Relaxed surfaces of OsIrAl2 (Fm-3m)

Miller indices refer to the conventional cell with roughly a = 6.0 Å. A slab's termination, or an adsorbate's site, needn't be the most stable one. Unless it was free, the lattice is the bulk crystal's, which may come from another functional.

A (110) slab (14 Al, 7 Ir and 7 Os atoms), relaxed in r2SCAN:
28
Lattice="4.2322 0 0 0 5.9852 0 0 0 27.0766" pbc="T T F"
Os 0 0 7.221
Al 2.116 1.492 7.174
Al 2.116 4.494 7.174
Ir 0 2.993 7.26
Ir 2.116 0 9.341
Al 0 1.486 9.306
Os 2.116 2.993 9.32
Al 0 4.499 9.306
Os 0 0 11.421
Al 2.116 1.502 11.428
Ir 0 2.993 11.414
Al 2.116 4.483 11.428
Ir 2.116 0 13.538
Al 0 1.503 13.538
Os 2.116 2.993 13.538
Al 0 4.482 13.538
Al 2.116 1.502 15.648
Al 2.116 4.483 15.648
Os 0 0 15.655
Ir 0 2.993 15.662
Ir 2.116 0 17.735
Al 0 1.486 17.77
Os 2.116 2.993 17.757
Al 0 4.499 17.77
Ir 0 2.993 19.816
Os 0 0 19.856
Al 2.116 1.492 19.903
Al 2.116 4.494 19.903

A (331) slab (32 Al, 16 Ir and 16 Os atoms), relaxed in r2SCAN:
64
Lattice="8.4644 0 0 2.1161 9.2238 0 0 0 25.3648" pbc="T T F"
Al 1.968 1.338 7.571
Al 6.521 1.345 7.575
Ir 4.251 2.648 7.596
Os 4.247 0.057 7.945
Os 2.122 9.102 7.986
Al 4.311 7.748 8.19
Al 8.403 7.743 8.178
Ir 2.09 6.334 8.603
Ir 6.376 6.297 8.637
Al 8.486 4.806 8.842
Al 4.21 4.969 8.848
Os 2.193 3.423 9.09
Os 6.263 3.453 9.088
Al 8.46 2.003 9.491
Al 4.232 1.847 9.808
Ir 2.09 0.488 10
Ir 6.376 0.491 10.008
Al 2.113 8.236 10.331
Al 6.351 8.266 10.3
Os 4.24 6.815 10.631
Os 8.456 6.805 10.625
Al 2.114 5.353 10.92
Al 6.352 5.329 10.979
Ir 4.235 3.895 11.316
Ir 8.464 3.883 11.258
Al 2.107 2.451 11.597
Al 6.358 2.454 11.624
Os 8.464 0.993 11.99
Os 4.232 0.968 12.075
Al 4.223 8.726 12.365
Al 8.474 8.737 12.373
Ir 2.113 7.277 12.686
Ir 6.351 7.287 12.679
Al 4.242 5.838 13
Al 8.455 5.827 12.991
Os 2.116 4.372 13.29
Os 6.349 4.347 13.375
Al 8.455 2.886 13.741
Al 4.241 2.889 13.768
Ir 2.113 1.446 14.049
Ir 6.348 1.457 14.107
Al 8.461 0.011 14.386
Al 6.351 9.211 14.444
Os 4.224 7.749 14.734
Os 8.473 7.759 14.74
Al 6.351 6.328 15.034
Al 2.113 6.298 15.065
Ir 8.437 4.849 15.357
Ir 4.258 4.852 15.365
Al 2.116 3.494 15.557
Al 6.353 3.337 15.874
Os 4.155 1.918 16.275
Os 8.55 1.887 16.277
Al 2.139 0.372 16.517
Al 6.327 0.534 16.523
Ir 2.089 8.267 16.728
Ir 6.375 8.23 16.762
Al 4.154 6.816 17.175
Al 8.526 6.821 17.186
Os 2.102 5.283 17.42
Os 6.342 5.462 17.379
Ir 2.098 2.692 17.769
Al 4.38 4.002 17.794
Al 8.292 3.995 17.79

A (311) slab (28 Al, 14 Ir and 14 Os atoms), relaxed in r2SCAN:
56
Lattice="7.3304 0 0 2.4435 8.104 0 0 0 27.0123" pbc="T T F"
Os 2.718 8.019 7.415
Al 5.065 0.676 7.656
Al 5.904 4.847 7.803
Ir 2.438 1.348 8.196
Ir 3.595 5.662 8.193
Al 7.299 2.186 8.573
Al 8.493 6.302 8.566
Os 4.842 2.907 8.879
Os 6.119 7.037 8.926
Al 2.447 3.676 9.324
Al 3.675 7.743 9.617
Ir 7.338 4.408 9.851
Ir 6.103 0.37 9.956
Al 3.67 1.12 10.389
Al 4.877 5.146 10.353
Os 1.207 1.883 10.817
Os 2.409 5.87 10.812
Al 6.079 2.589 11.217
Al 7.315 6.628 11.23
Ir 3.652 3.323 11.681
Ir 4.901 7.36 11.734
Al 0.003 0 12.171
Al 8.542 4.055 12.162
Os 4.883 0.738 12.607
Os 6.096 4.791 12.599
Al 3.643 5.521 13.039
Al 2.445 1.483 13.066
Ir 7.33 2.21 13.506
Ir 8.552 6.262 13.506
Al 4.885 2.937 13.946
Al 6.131 7.003 13.973
Os 2.448 3.682 14.405
Os 3.678 7.734 14.413
Al 7.327 4.42 14.842
Al 6.119 0.365 14.85
Ir 3.679 1.098 15.331
Ir 4.873 5.164 15.279
Al 1.251 1.832 15.796
Al 2.459 5.897 15.782
Os 6.123 2.537 16.195
Os 7.365 6.654 16.2
Al 3.66 3.301 16.623
Al 4.896 7.379 16.66
Ir 1.228 4.05 17.057
Ir 7.322 0.012 17.161
Al 6.099 4.781 17.395
Al 4.884 0.744 17.688
Os 2.489 1.514 18.133
Os 3.654 5.487 18.086
Al 7.362 2.235 18.439
Al 8.611 6.223 18.447
Ir 4.893 3.072 18.816
Ir 6.178 6.862 18.819
Al 3.87 7.678 19.209
Al 2.266 3.744 19.356
Os 7.055 4.505 19.597

A (111) slab (20 Al, 10 Ir and 10 Os atoms), relaxed in r2SCAN:
40
Lattice="4.2322 0 0 0 7.3304 0 0 0 31.6578" pbc="T T F"
Ir 0 2.486 7.61
Al 2.116 1.047 7.954
Al 0 5.025 8.09
Os 2.116 3.572 8.758
Os 0 0.047 8.895
Al 2.116 6.062 9.659
Al 0 2.459 9.972
Ir 0 4.902 10.634
Ir 2.116 1.201 10.673
Al 2.116 3.667 11.471
Al 0 7.328 11.506
Os 2.116 6.108 12.326
Os 0 2.453 12.409
Al 0 4.899 13.246
Al 2.116 1.212 13.251
Ir 0 0.002 14.092
Ir 2.116 3.668 14.089
Al 0 2.449 14.988
Al 2.116 6.104 14.953
Os 2.116 1.222 15.829
Os 0 4.887 15.829
Al 2.116 3.67 16.705
Al 0 7.325 16.67
Ir 0 2.442 17.566
Ir 2.116 6.106 17.569
Al 2.116 1.231 18.407
Al 0 4.875 18.412
Os 0 7.321 19.249
Os 2.116 3.666 19.332
Al 0 2.446 20.152
Al 2.116 6.107 20.187
Ir 2.116 1.242 20.985
Ir 0 4.872 21.023
Al 0 7.314 21.686
Al 2.116 3.712 21.999
Os 0 2.397 22.763
Os 2.116 6.201 22.9
Al 0 4.748 23.568
Al 2.116 1.396 23.704
Ir 0 7.287 24.048
